Relaxed structures from a DFT study of these cases:
- a 2-atom Re cluster on graphene
- a single Re adatom on graphene
- a 3-atom Re cluster on graphene
- a 4-atom Re cluster on graphene
- a 5-atom Re cluster on graphene
- a 6-atom Re cluster on graphene

They can include metastable forms and reference structures, such as a clean host or a free molecule. Learned potentials proposed many of the starting structures, and made any amorphous part.

A slab (C50Re3, net moment 1 μB), relaxed in PBEsol:
53
Lattice="12.294 0 0 6.147 10.6469 0 0 0 18.5294" pbc="T T F"
C 7.376 2.822 1.476
C 7.376 4.276 1.477
C 6.126 2.141 1.735
C 8.627 2.141 1.735
C 4.875 2.846 1.748
C 9.878 2.846 1.748
C 4.875 4.252 1.749
C 9.878 4.252 1.749
C 6.126 4.957 1.737
C 8.627 4.957 1.737
C 3.672 2.126 1.912
C 11.081 2.126 1.912
C 2.45 2.837 1.947
C 12.302 2.837 1.947
C 12.302 4.261 1.947
C 14.744 4.261 1.947
C 3.672 4.972 1.912
C 11.081 4.972 1.912
C 3.679 0.705 2.047
C 11.073 0.705 2.047
C 1.229 2.123 2
C 13.523 4.975 2
C 11.074 6.393 2.047
C 15.973 6.393 2.047
C 4.902 0.004 2.128
C 7.376 0.017 2.127
C 9.851 0.004 2.128
C 1.229 0.703 2.076
C 6.137 0.729 2.055
C 8.616 0.729 2.055
C 6.137 6.369 2.057
C 8.615 6.369 2.056
C 13.523 6.395 2.077
C 4.902 7.094 2.129
C 7.376 7.081 2.127
C 9.851 7.094 2.129
C 12.298 7.107 2.12
C 14.749 7.107 2.12
C 6.151 10.638 2.12
C 8.602 10.638 2.12
C 4.915 8.509 2.196
C 7.376 8.509 2.219
C 9.838 8.509 2.196
C 12.297 8.527 2.198
C 14.75 8.527 2.198
C 6.15 9.219 2.198
C 8.603 9.219 2.198
C 11.062 9.236 2.196
C 13.523 9.236 2.219
C 15.985 9.236 2.196
Re 7.376 2.178 3.53
Re 7.376 4.918 3.531
Re 7.376 3.545 5.324

A slab (C50Re3, net moment 2.9 μB), relaxed in rev-vdW-DF2:
53
Lattice="12.3195 0 0 6.1598 10.669 0 0 0 18.5679" pbc="T T F"
C 7.392 2.834 1.688
C 6.139 2.137 1.8
C 8.644 2.137 1.799
C 4.899 2.854 1.842
C 9.885 2.854 1.84
C 3.688 2.136 1.928
C 11.096 2.136 1.926
C 4.907 4.268 1.899
C 7.392 4.268 1.885
C 9.877 4.268 1.899
C 1.232 0.709 2.021
C 3.689 0.707 1.999
C 6.148 0.709 1.982
C 8.635 0.709 1.98
C 11.094 0.707 1.997
C 1.232 2.132 1.984
C 2.458 2.847 1.961
C 12.325 2.847 1.96
C 12.325 4.27 1.975
C 14.778 4.27 1.976
C 3.686 4.983 1.978
C 6.144 4.979 1.967
C 8.64 4.979 1.968
C 11.097 4.983 1.978
C 13.551 4.983 2.01
C 6.163 10.666 2.045
C 8.62 10.666 2.046
C 11.07 10.663 2.046
C 13.551 10.665 2.027
C 16.033 10.663 2.045
C 6.153 6.402 2.078
C 8.63 6.402 2.078
C 11.092 6.403 2.059
C 13.551 6.403 2.064
C 16.011 6.403 2.058
C 4.923 7.113 2.097
C 7.392 7.115 2.106
C 9.86 7.113 2.098
C 12.321 7.115 2.091
C 14.782 7.115 2.09
C 4.929 8.535 2.112
C 7.392 8.532 2.116
C 9.854 8.535 2.112
C 12.32 8.535 2.117
C 14.783 8.535 2.116
C 6.16 9.245 2.1
C 8.623 9.245 2.1
C 11.083 9.248 2.103
C 13.552 9.24 2.117
C 16.02 9.248 2.102
Re 7.394 1.884 3.663
Re 7.395 4.456 4.105
Re 7.402 2.886 5.697

A slab (C50Re4, net moment 2 μB), relaxed in r2SCAN+rVV10:
54
Lattice="12.2745 0 0 6.1372 10.63 0 0 0 18.5" pbc="T T F"
C 8.562 0.702 1.427
C 11.067 0.691 1.423
C 8.565 2.134 1.433
C 11.068 2.148 1.427
C 9.827 2.863 1.433
C 15.962 10.604 1.423
C 12.271 0.016 1.871
C 7.379 2.84 1.881
C 12.271 2.818 1.882
C 9.808 4.242 1.881
C 15.944 9.224 1.871
C 13.518 10.624 1.882
C 1.245 0.717 1.984
C 1.245 2.115 1.986
C 6.142 2.126 2.049
C 7.365 4.271 1.989
C 8.576 4.971 1.989
C 11.045 4.957 2.049
C 14.713 8.493 1.983
C 17.18 8.509 2.041
C 6.135 9.218 2.041
C 13.502 9.192 1.986
C 2.46 0.003 2.117
C 6.143 0.708 2.052
C 2.459 2.829 2.12
C 12.272 4.247 2.052
C 6.139 4.966 2.12
C 8.586 6.38 2.12
C 14.724 7.084 2.117
C 12.276 8.497 2.12
C 3.689 0.708 2.165
C 3.689 2.126 2.166
C 4.915 2.841 2.162
C 2.456 4.248 2.158
C 4.911 4.254 2.159
C 3.682 4.961 2.178
C 13.505 4.952 2.162
C 6.133 6.383 2.164
C 11.04 6.377 2.162
C 13.499 6.371 2.165
C 15.954 6.378 2.155
C 4.903 7.09 2.156
C 7.362 7.093 2.164
C 9.817 7.087 2.159
C 12.272 7.08 2.166
C 7.365 8.511 2.157
C 9.82 8.504 2.178
C 8.593 9.215 2.155
C 11.05 9.211 2.158
C 11.052 10.624 2.162
Re 10.585 0.09 3.503
Re 8.283 1.413 3.521
Re 10.592 2.745 3.521
Re 9.814 1.427 5.288

A slab (C50Re4), relaxed in r2SCAN+rVV10:
54
Lattice="12.2745 0 0 6.1372 10.63 0 0 0 18.5" pbc="T T F"
C 4.897 4.259 1.793
C 3.695 4.954 1.792
C 1.224 0.701 1.94
C 2.442 2.802 1.949
C 7.369 8.511 1.94
C 6.142 9.219 1.941
C 8.588 10.623 1.94
C 7.369 0 2.05
C 12.271 0.002 1.95
C 3.676 0.69 1.957
C 6.139 0.709 2.045
C 8.59 0.707 2.04
C 11.048 0.708 1.983
C 3.66 2.099 1.95
C 8.596 2.124 2.049
C 11.049 2.126 2.005
C 13.488 2.111 1.956
C 4.892 2.839 2.044
C 9.819 2.837 2.038
C 12.266 2.828 1.997
C 2.467 4.239 2.043
C 9.822 4.248 2.045
C 12.273 4.254 2.04
C 6.125 4.974 2.045
C 8.594 4.959 2.04
C 11.045 4.965 2.045
C 3.7 6.374 2.045
C 6.15 6.411 1.95
C 8.601 6.385 1.998
C 11.047 6.375 2.037
C 4.932 7.114 1.951
C 7.378 7.101 1.957
C 9.817 7.087 2.005
C 12.271 7.089 2.048
C 9.818 8.505 1.983
C 12.277 8.505 2.04
C 14.727 8.504 2.045
C 17.19 8.523 1.958
C 8.596 9.211 1.95
C 11.046 9.215 2.007
C 13.498 9.212 2.05
C 15.959 9.223 2.001
C 11.045 10.619 2.001
C 15.958 10.628 2.007
C 6.147 2.113 2.057
C 7.371 2.832 2.064
C 7.382 4.25 2.054
C 13.485 4.963 2.053
C 13.495 6.381 2.064
C 14.72 7.1 2.057
Re 4.713 3.05 4.261
Re 2.741 4.176 4.26
Re 5.849 5.036 4.261
Re 3.877 6.162 4.261

A slab (C50Re4), relaxed in r2SCAN+rVV10:
54
Lattice="12.2745 0 0 6.1372 10.63 0 0 0 18.5" pbc="T T F"
C 13.514 6.385 1.795
C 14.717 7.08 1.795
C 4.906 0.007 1.943
C 6.133 0.716 1.943
C 3.687 2.119 1.943
C 4.913 2.828 1.944
C 2.456 0.001 1.982
C 7.359 0.019 1.958
C 9.822 0 2.038
C 12.272 0.001 2.034
C 1.228 0.71 2.004
C 3.679 0.707 1.952
C 8.59 0.72 1.997
C 11.051 0.709 2.042
C 1.229 2.115 1.997
C 6.141 2.128 1.953
C 8.591 2.124 2.004
C 11.043 2.126 2.042
C 2.461 2.816 1.96
C 7.364 2.834 1.983
C 9.822 2.834 2.034
C 12.272 2.834 2.038
C 2.477 4.225 1.954
C 4.923 4.238 1.961
C 9.816 4.25 2.046
C 7.363 4.252 2.007
C 3.695 4.928 1.955
C 6.146 4.954 2.001
C 8.592 4.963 2.038
C 13.519 4.965 2.047
C 6.139 6.38 2.043
C 8.59 6.374 2.047
C 15.944 6.365 2.047
C 7.367 7.09 2.047
C 9.818 7.085 2.042
C 12.287 7.1 2.046
C 7.365 8.502 2.037
C 9.811 8.511 2
C 12.262 8.537 1.953
C 14.712 8.5 2.045
C 6.141 9.215 2.046
C 8.594 9.212 2.006
C 11.034 9.227 1.959
C 13.48 9.24 1.952
C 12.264 4.238 2.053
C 11.041 4.957 2.062
C 11.03 6.376 2.055
C 4.927 7.089 2.056
C 4.916 8.508 2.062
C 15.967 9.227 2.053
Re 13.704 5.174 4.263
Re 15.67 6.311 4.263
Re 12.559 7.156 4.261
Re 14.525 8.293 4.261

A slab (C50Re4, net moment 2.1 μB), relaxed in r2SCAN+rVV10:
54
Lattice="12.2745 0 0 6.1372 10.63 0 0 0 18.5" pbc="T T F"
C 8.572 0.689 1.425
C 11.075 0.701 1.426
C 8.572 2.147 1.426
C 11.075 2.134 1.426
C 9.812 2.863 1.427
C 15.95 10.602 1.425
C 7.368 0.016 1.877
C 7.368 2.819 1.878
C 12.259 2.84 1.878
C 9.832 4.241 1.879
C 15.969 9.223 1.876
C 18.396 10.625 1.877
C 1.222 0.708 2.047
C 6.12 0.718 1.986
C 6.12 2.116 1.987
C 13.497 2.126 2.047
C 7.367 4.247 2.049
C 12.275 4.271 1.987
C 8.595 4.956 2.049
C 11.064 4.971 1.988
C 4.927 8.494 1.985
C 14.732 8.509 2.047
C 6.138 9.193 1.985
C 13.504 9.217 2.046
C 4.905 0.004 2.119
C 4.905 2.83 2.12
C 13.5 4.967 2.12
C 11.053 6.38 2.12
C 4.915 7.085 2.119
C 7.363 8.498 2.119
C 3.676 0.708 2.166
C 3.676 2.127 2.166
C 2.45 2.84 2.161
C 4.909 4.25 2.158
C 14.727 4.254 2.159
C 3.682 4.96 2.178
C 6.136 4.954 2.161
C 3.685 6.378 2.158
C 6.14 6.372 2.165
C 8.599 6.376 2.161
C 13.506 6.384 2.166
C 7.369 7.081 2.165
C 9.822 7.086 2.158
C 12.277 7.093 2.165
C 14.736 7.089 2.161
C 9.82 8.504 2.178
C 12.273 8.511 2.16
C 8.591 9.211 2.157
C 11.046 9.215 2.157
C 8.587 10.625 2.161
Re 9.051 0.085 3.51
Re 11.355 1.416 3.512
Re 9.051 2.746 3.513
Re 9.819 1.412 5.286

A slab (C50Re4, net moment 2.1 μB), relaxed in r2SCAN+rVV10:
54
Lattice="12.2745 0 0 6.1372 10.63 0 0 0 18.5" pbc="T T F"
C 8.564 0.701 1.428
C 11.067 0.689 1.428
C 8.565 2.134 1.429
C 11.068 2.147 1.428
C 9.827 2.862 1.429
C 15.964 10.603 1.428
C 12.271 0.016 1.878
C 7.38 2.84 1.878
C 12.271 2.819 1.879
C 9.808 4.242 1.878
C 15.944 9.224 1.878
C 13.517 10.625 1.879
C 1.244 0.718 1.987
C 6.142 0.708 2.048
C 1.245 2.116 1.987
C 6.142 2.126 2.047
C 12.272 4.247 2.048
C 7.364 4.271 1.986
C 8.575 4.971 1.986
C 11.044 4.956 2.047
C 14.713 8.494 1.987
C 17.181 8.509 2.047
C 6.135 9.217 2.047
C 13.501 9.193 1.987
C 2.459 0.004 2.119
C 2.459 2.83 2.12
C 6.139 4.967 2.118
C 8.586 6.38 2.118
C 14.724 7.085 2.119
C 12.276 8.498 2.119
C 3.689 0.708 2.165
C 3.689 2.127 2.165
C 4.915 2.84 2.16
C 2.456 4.25 2.158
C 4.912 4.254 2.157
C 3.682 4.961 2.177
C 13.504 4.954 2.16
C 6.133 6.383 2.164
C 11.04 6.376 2.16
C 13.499 6.372 2.165
C 15.955 6.379 2.157
C 4.903 7.089 2.159
C 7.362 7.093 2.164
C 9.817 7.086 2.157
C 12.271 7.081 2.165
C 7.366 8.511 2.159
C 9.819 8.504 2.177
C 8.593 9.215 2.157
C 11.049 9.211 2.158
C 11.052 10.625 2.16
Re 10.588 0.085 3.513
Re 8.285 1.417 3.515
Re 10.587 2.746 3.515
Re 9.819 1.419 5.288

A slab (C50Re4, net moment 1.2 μB), relaxed in PBEsol:
54
Lattice="12.294 0 0 6.147 10.6469 0 0 0 18.5294" pbc="T T F"
C 13.539 6.397 1.663
C 14.737 7.089 1.663
C 2.478 4.232 1.936
C 3.701 4.938 1.936
C 12.281 8.548 1.937
C 13.504 9.254 1.938
C 2.458 -0.001 2.012
C 4.914 0.007 1.974
C 7.373 0.02 1.974
C 1.228 0.708 2.031
C 3.685 0.708 1.986
C 6.143 0.716 1.975
C 8.606 0.721 2.016
C 1.23 2.119 2.015
C 3.692 2.123 1.974
C 6.151 2.132 1.986
C 8.608 2.131 2.031
C 2.462 2.819 1.973
C 4.921 2.833 1.974
C 7.378 2.84 2.012
C 4.933 4.246 1.973
C 7.379 4.26 2.031
C 6.157 4.963 2.015
C 13.542 4.983 1.98
C 15.961 6.379 1.98
C 4.931 7.099 2.05
C 12.316 7.107 1.981
C 9.826 8.523 2.016
C 14.734 8.503 1.981
C 8.604 9.226 2.031
C 11.049 9.24 1.974
C 9.836 0.001 2.052
C 12.291 -0.001 2.06
C 11.067 0.711 2.067
C 11.063 2.128 2.067
C 9.838 2.84 2.06
C 12.293 2.838 2.052
C 12.287 4.248 2.05
C 9.834 4.258 2.068
C 8.608 4.971 2.06
C 11.06 4.966 2.068
C 6.149 6.389 2.051
C 8.604 6.387 2.067
C 11.052 6.387 2.05
C 7.378 7.099 2.067
C 9.834 7.098 2.052
C 4.922 8.52 2.068
C 7.375 8.515 2.06
C 6.149 9.228 2.068
C 15.99 9.238 2.051
Re 13.719 5.184 4.146
Re 15.7 6.325 4.145
Re 12.577 7.159 4.146
Re 14.558 8.3 4.147

A slab (C50Re4, net moment 1.1 μB), relaxed in rev-vdW-DF2:
54
Lattice="12.3195 0 0 6.1598 10.669 0 0 0 18.5679" pbc="T T F"
C 13.567 6.411 1.72
C 14.768 7.104 1.72
C 2.484 4.242 1.946
C 3.708 4.948 1.946
C 12.307 8.566 1.946
C 13.531 9.272 1.947
C 2.463 0 2.008
C 4.924 0.006 1.968
C 7.388 0.018 1.973
C 1.231 0.711 2.027
C 3.692 0.709 1.98
C 6.156 0.718 1.968
C 8.623 0.721 2.016
C 1.232 2.124 2.015
C 3.699 2.127 1.968
C 6.163 2.136 1.98
C 8.625 2.134 2.028
C 2.468 2.827 1.972
C 4.931 2.839 1.968
C 7.392 2.845 2.008
C 4.942 4.255 1.972
C 7.392 4.268 2.027
C 6.168 4.973 2.016
C 13.57 4.991 2.023
C 15.996 6.391 2.023
C 12.339 7.123 2.023
C 9.847 8.541 2.016
C 14.765 8.523 2.024
C 8.623 9.246 2.028
C 11.074 9.259 1.972
C 9.857 0 2.051
C 12.317 0 2.055
C 11.09 0.712 2.061
C 11.085 2.133 2.061
C 9.858 2.845 2.054
C 12.318 2.845 2.05
C 9.853 4.266 2.061
C 12.311 4.256 2.055
C 8.625 4.981 2.055
C 11.083 4.976 2.065
C 6.161 6.403 2.051
C 8.622 6.4 2.062
C 11.073 6.399 2.055
C 4.942 7.115 2.055
C 7.394 7.115 2.062
C 9.854 7.111 2.051
C 4.933 8.538 2.066
C 7.39 8.533 2.055
C 6.162 9.248 2.061
C 16.024 9.258 2.055
Re 13.747 5.191 4.23
Re 15.735 6.337 4.229
Re 12.6 7.176 4.229
Re 14.588 8.322 4.231

A slab (C50Re4, net moment 2 μB), relaxed in PBEsol:
54
Lattice="12.294 0 0 6.147 10.6469 0 0 0 18.5294" pbc="T T F"
C 8.583 0.69 1.399
C 11.094 0.7 1.399
C 8.583 2.15 1.399
C 11.094 2.139 1.4
C 9.829 2.869 1.399
C 15.976 10.617 1.399
C 7.381 0.019 1.873
C 7.381 2.82 1.873
C 12.275 2.845 1.874
C 9.849 4.245 1.874
C 15.996 9.241 1.874
C 18.422 10.641 1.874
C 6.128 0.719 1.988
C 6.129 2.12 1.988
C 12.295 4.279 1.988
C 11.082 4.98 1.988
C 4.935 8.506 1.988
C 6.148 9.207 1.988
C 4.912 0.005 2.126
C 1.219 0.709 2.059
C 13.513 2.13 2.059
C 4.912 2.834 2.126
C 7.38 4.25 2.058
C 8.612 4.96 2.059
C 13.522 4.976 2.126
C 11.072 6.391 2.126
C 4.925 7.095 2.126
C 7.375 8.51 2.126
C 14.759 8.526 2.058
C 13.528 9.236 2.058
C 3.679 0.709 2.176
C 3.679 2.13 2.176
C 2.451 2.844 2.174
C 4.917 4.256 2.168
C 14.751 4.261 2.168
C 3.688 4.969 2.188
C 6.147 4.959 2.174
C 3.691 6.389 2.168
C 6.151 6.38 2.176
C 8.614 6.384 2.174
C 13.528 6.396 2.176
C 7.382 7.091 2.176
C 9.838 7.097 2.168
C 12.298 7.106 2.176
C 14.761 7.102 2.174
C 9.835 8.518 2.188
C 12.294 8.527 2.174
C 8.604 9.225 2.168
C 11.064 9.23 2.168
C 8.598 10.642 2.174
Re 9.065 0.086 3.463
Re 11.375 1.419 3.464
Re 9.065 2.753 3.463
Re 9.834 1.419 5.232

A slab (C50Re4, net moment 2 μB), relaxed in rev-vdW-DF2:
54
Lattice="12.3195 0 0 6.1598 10.669 0 0 0 18.5679" pbc="T T F"
C 8.603 0.693 1.439
C 11.114 0.702 1.44
C 11.114 2.143 1.44
C 8.603 2.152 1.44
C 9.85 2.872 1.44
C 16.01 10.642 1.439
C 7.393 0.015 1.88
C 7.393 2.83 1.88
C 12.306 2.852 1.88
C 9.868 4.259 1.88
C 16.028 9.255 1.88
C 18.466 10.663 1.88
C 6.143 0.72 1.991
C 6.143 2.125 1.991
C 12.321 4.287 1.991
C 11.103 4.989 1.991
C 4.944 8.525 1.991
C 6.161 9.227 1.991
C 4.923 0.004 2.126
C 1.226 0.71 2.054
C 13.546 2.135 2.054
C 4.923 2.841 2.126
C 7.393 4.262 2.054
C 8.628 4.975 2.054
C 13.55 4.985 2.126
C 11.094 6.403 2.126
C 4.934 7.111 2.126
C 7.39 8.529 2.126
C 14.788 8.54 2.055
C 13.553 9.252 2.055
C 3.689 0.711 2.173
C 3.689 2.134 2.173
C 2.458 2.85 2.169
C 4.927 4.265 2.166
C 14.782 4.27 2.166
C 3.696 4.979 2.186
C 6.158 4.971 2.169
C 3.698 6.402 2.166
C 6.163 6.395 2.173
C 8.631 6.399 2.169
C 13.555 6.407 2.173
C 7.396 7.107 2.173
C 9.858 7.112 2.166
C 12.323 7.119 2.173
C 14.791 7.115 2.169
C 9.856 8.535 2.186
C 12.318 8.543 2.169
C 8.622 9.244 2.166
C 11.087 9.249 2.166
C 8.618 10.664 2.169
Re 9.084 0.085 3.53
Re 11.398 1.422 3.53
Re 9.084 2.758 3.53
Re 9.855 1.421 5.309

A slab (C50Re5, net moment 1 μB), relaxed in r2SCAN+rVV10:
55
Lattice="12.2745 0 0 6.1372 10.63 0 0 0 18.5" pbc="T T F"
C 7.361 0.012 1.792
C 8.588 0.716 1.785
C 6.109 0.709 1.888
C 8.603 2.147 1.92
C 9.842 2.852 1.949
C 15.973 9.193 1.945
C 11.023 10.621 1.924
C 15.97 10.626 1.949
C 0.01 0.003 2.016
C 1.232 0.713 2.02
C 3.676 0.704 1.978
C 11.068 0.718 1.987
C 1.232 2.128 2.027
C 3.679 2.129 2.019
C 6.128 2.135 1.967
C 11.059 2.138 1.972
C 2.457 2.837 2.042
C 4.892 2.844 2.036
C 7.36 2.848 1.959
C 12.283 2.841 2.014
C 7.364 4.269 2.033
C 9.827 4.253 1.998
C 12.277 4.256 2.037
C 8.59 4.963 2.023
C 11.051 4.962 2.029
C 3.687 6.372 2.049
C 8.589 6.376 2.033
C 11.041 6.378 2.038
C 4.912 7.079 2.039
C 7.364 7.083 2.036
C 9.816 7.084 2.022
C 12.266 7.083 2.045
C 14.733 7.073 2.039
C 4.921 8.494 2.007
C 7.364 8.502 2.02
C 9.81 8.499 1.994
C 12.256 8.495 2
C 14.738 8.483 1.98
C 6.149 9.209 2.012
C 8.59 9.211 2.003
C 11.032 9.207 1.953
C 13.497 9.204 2.004
C 8.591 10.627 2.003
C 2.457 4.252 2.061
C 4.906 4.251 2.059
C 3.682 4.958 2.066
C 6.138 4.962 2.055
C 13.503 4.963 2.061
C 6.139 6.375 2.052
C 13.499 6.37 2.06
Re 7.467 1.174 3.693
Re 15.814 10.382 4.195
Re 13.855 9.27 4.265
Re 8.963 1.288 5.793
Re 6.981 0.209 5.863

A slab (C50Re5, net moment 1 μB), relaxed in r2SCAN+rVV10:
55
Lattice="12.2745 0 0 6.1372 10.63 0 0 0 18.5" pbc="T T F"
C 11.047 4.969 1.586
C 11.047 6.349 1.603
C 2.472 4.247 1.95
C 12.268 4.273 1.949
C 8.558 4.96 1.897
C 13.536 4.96 1.896
C 8.556 6.372 1.908
C 13.538 6.373 1.906
C 9.817 7.063 1.916
C 12.277 7.063 1.915
C 0 0.001 2.049
C 9.819 0.001 2.05
C 1.231 2.123 2.047
C 8.589 2.123 2.048
C 11.047 2.117 2.048
C 2.463 2.831 2.012
C 4.91 2.837 2.032
C 7.356 2.831 2.013
C 9.813 2.821 2.035
C 12.281 2.821 2.034
C 7.347 4.246 1.951
C 4.91 4.253 1.985
C 9.826 4.273 1.95
C 3.69 4.963 1.962
C 6.129 4.963 1.962
C 3.691 6.381 1.962
C 6.129 6.381 1.962
C 4.91 7.093 1.976
C 7.342 7.096 1.957
C 14.752 7.096 1.957
C 7.353 8.511 2.001
C 14.741 8.511 2.001
C 17.184 8.507 1.997
C 6.134 9.217 2.015
C 15.96 9.217 2.016
C 1.228 0.705 2.069
C 3.682 0.713 2.119
C 6.137 0.713 2.12
C 8.592 0.705 2.07
C 11.047 0.706 2.055
C 3.683 2.129 2.058
C 6.137 2.129 2.059
C 9.802 8.5 2.11
C 12.292 8.5 2.11
C 8.577 9.218 2.063
C 13.517 9.218 2.063
C 8.589 10.629 2.092
C 13.505 10.629 2.093
C 4.91 0.025 2.159
C 11.047 9.216 2.21
Re 12.259 6.713 4.05
Re 9.922 4.378 4.133
Re 12.175 4.378 4.132
Re 9.839 6.713 4.051
Re 11.049 8.758 4.335

A slab (C50Re5), relaxed in r2SCAN+rVV10:
55
Lattice="12.2745 0 0 6.1372 10.63 0 0 0 18.5" pbc="T T F"
C 11.043 0.699 1.768
C 18.404 10.621 1.782
C 9.795 0 1.914
C 8.567 0.719 1.933
C 1.243 2.143 1.932
C 11.044 2.141 1.913
C 12.282 2.857 1.913
C 7.386 8.487 1.94
C 6.151 9.189 1.915
C 7.359 0.005 1.994
C 1.24 0.712 1.956
C 3.691 0.704 2.032
C 6.135 0.711 2.023
C 3.691 2.128 2.043
C 6.134 2.126 2.027
C 8.576 2.13 1.95
C 2.466 2.845 2.015
C 7.355 2.839 2.003
C 9.801 2.846 1.963
C 7.361 4.254 2.027
C 9.811 4.258 2.015
C 12.278 4.266 2.002
C 14.733 4.26 2.044
C 6.134 4.962 2.05
C 8.586 4.962 2.028
C 11.044 4.97 2.026
C 13.508 4.967 2.041
C 6.136 6.375 2.038
C 8.595 6.378 2.021
C 11.049 6.378 2.042
C 7.372 7.084 1.997
C 9.822 7.085 2.025
C 4.907 8.492 1.984
C 9.828 8.498 2.008
C 12.277 8.502 2.047
C 8.604 9.201 1.962
C 11.051 9.21 2.031
C 13.5 9.21 2.035
C 15.948 9.203 1.979
C 8.61 10.619 1.986
C 11.051 10.625 2.035
C 4.908 2.836 2.051
C 4.909 4.254 2.061
C 3.684 4.962 2.07
C 3.684 6.376 2.076
C 13.503 6.38 2.067
C 4.91 7.07 2.057
C 12.277 7.087 2.056
C 14.727 7.086 2.074
C 14.715 8.495 2.052
Re 17.346 10.189 3.704
Re 1.041 1.018 4.214
Re 11.367 2.159 4.166
Re 10.477 0.769 5.817
Re 6.266 10.237 5.855

A slab (C50Re5), relaxed in r2SCAN+rVV10:
55
Lattice="12.2745 0 0 6.1372 10.63 0 0 0 18.5" pbc="T T F"
C 7.36 0.011 1.779
C 8.585 0.718 1.773
C 6.111 0.709 1.914
C 8.605 2.148 1.917
C 9.842 2.852 1.936
C 14.736 8.481 1.928
C 13.498 9.199 1.946
C 15.973 9.195 1.919
C 11.022 10.62 1.938
C 15.97 10.625 1.925
C 0.009 0.005 2.017
C 1.232 0.713 2.027
C 3.677 0.704 1.994
C 11.066 0.719 1.968
C 1.231 2.128 2.025
C 3.68 2.129 2.035
C 6.128 2.135 1.983
C 11.059 2.138 1.953
C 2.457 2.837 2.046
C 7.361 2.846 1.983
C 12.283 2.841 2.002
C 9.826 4.254 1.996
C 12.276 4.254 2.025
C 8.591 4.964 2.038
C 11.05 4.961 2.023
C 13.503 4.961 2.047
C 3.688 6.371 2.043
C 8.589 6.377 2.049
C 11.04 6.377 2.035
C 13.499 6.369 2.038
C 4.913 7.079 2.042
C 9.816 7.085 2.031
C 12.266 7.081 2.03
C 14.732 7.072 2.013
C 4.921 8.494 2.006
C 7.363 8.503 2.043
C 9.81 8.5 2.008
C 12.256 8.493 1.983
C 6.147 9.211 2.029
C 8.59 9.213 2.024
C 11.031 9.209 1.96
C 8.59 10.628 2.019
C 4.895 2.844 2.055
C 2.457 4.252 2.057
C 4.908 4.252 2.075
C 7.365 4.269 2.055
C 3.683 4.958 2.069
C 6.139 4.963 2.075
C 6.139 6.376 2.068
C 7.364 7.085 2.057
Re 7.517 1.146 3.703
Re 13.851 9.209 4.2
Re 15.809 10.33 4.178
Re 6.918 0.049 5.847
Re 8.876 1.151 5.83

A slab (C50Re5, net moment 1 μB), relaxed in PBEsol:
55
Lattice="12.294 0 0 6.147 10.6469 0 0 0 18.5294" pbc="T T F"
C 11.065 4.974 1.57
C 11.065 6.36 1.588
C 9.844 4.28 1.939
C 12.285 4.279 1.939
C 8.573 4.968 1.911
C 13.556 4.968 1.91
C 8.569 6.385 1.916
C 13.56 6.385 1.916
C 9.834 7.075 1.894
C 12.295 7.075 1.894
C 2.468 2.834 2.018
C 4.918 2.84 2.036
C 7.368 2.834 2.018
C 9.829 2.828 2.048
C 12.3 2.828 2.048
C 2.477 4.252 1.959
C 4.918 4.259 1.986
C 7.359 4.252 1.959
C 3.696 4.971 1.964
C 6.139 4.971 1.965
C 3.697 6.391 1.963
C 6.138 6.391 1.963
C 4.918 7.105 1.973
C 7.353 7.109 1.961
C 14.776 7.109 1.96
C 7.364 8.526 2.001
C 14.765 8.526 2.001
C 17.211 8.521 1.991
C 6.143 9.233 2.012
C 15.986 9.234 2.011
C 9.835 0.003 2.052
C 12.294 0.003 2.052
C 1.23 0.707 2.076
C 3.688 0.713 2.131
C 6.147 0.713 2.131
C 8.605 0.707 2.076
C 11.065 0.709 2.061
C 1.234 2.127 2.057
C 3.689 2.131 2.064
C 6.147 2.13 2.064
C 8.601 2.127 2.057
C 11.065 2.122 2.061
C 9.816 8.511 2.116
C 12.313 8.51 2.116
C 8.59 9.232 2.069
C 13.539 9.232 2.068
C 8.602 10.646 2.1
C 13.527 10.646 2.1
C 4.918 0.023 2.176
C 11.065 9.228 2.221
Re 9.842 6.727 4.004
Re 12.289 6.726 4.004
Re 9.938 4.39 4.098
Re 12.192 4.389 4.097
Re 11.066 8.752 4.312

A slab (C50Re5, net moment 1 μB), relaxed in rev-vdW-DF2:
55
Lattice="12.3195 0 0 6.1598 10.669 0 0 0 18.5679" pbc="T T F"
C 11.087 4.986 1.629
C 11.087 6.373 1.639
C 8.591 4.979 1.925
C 13.584 4.979 1.924
C 8.588 6.396 1.926
C 13.587 6.396 1.925
C 9.853 7.092 1.933
C 12.322 7.092 1.932
C 0 0.001 2.042
C 9.855 0.001 2.042
C 2.472 2.841 2.022
C 4.928 2.848 2.04
C 7.384 2.841 2.023
C 2.481 4.262 1.964
C 4.928 4.269 1.99
C 7.375 4.262 1.964
C 9.862 4.287 1.989
C 12.313 4.287 1.988
C 3.704 4.981 1.966
C 6.152 4.981 1.967
C 3.704 6.404 1.96
C 6.151 6.404 1.96
C 4.928 7.119 1.968
C 7.369 7.122 1.956
C 14.806 7.122 1.955
C 7.38 8.542 1.991
C 14.795 8.542 1.99
C 17.247 8.538 1.984
C 6.156 9.251 2.003
C 16.019 9.251 2.003
C 2.46 0 2.091
C 7.395 0 2.091
C 1.233 0.708 2.068
C 3.696 0.716 2.127
C 6.16 0.716 2.127
C 8.623 0.708 2.068
C 11.088 0.708 2.05
C 1.234 2.131 2.056
C 3.696 2.137 2.066
C 6.159 2.137 2.066
C 8.621 2.131 2.057
C 11.088 2.125 2.057
C 9.85 2.83 2.053
C 12.325 2.83 2.053
C 9.836 8.534 2.109
C 12.339 8.533 2.108
C 8.61 9.251 2.055
C 13.566 9.251 2.055
C 4.928 0.024 2.173
C 11.088 9.248 2.24
Re 9.862 6.766 4.079
Re 12.316 6.766 4.078
Re 9.954 4.422 4.187
Re 12.223 4.421 4.186
Re 11.089 8.8 4.384
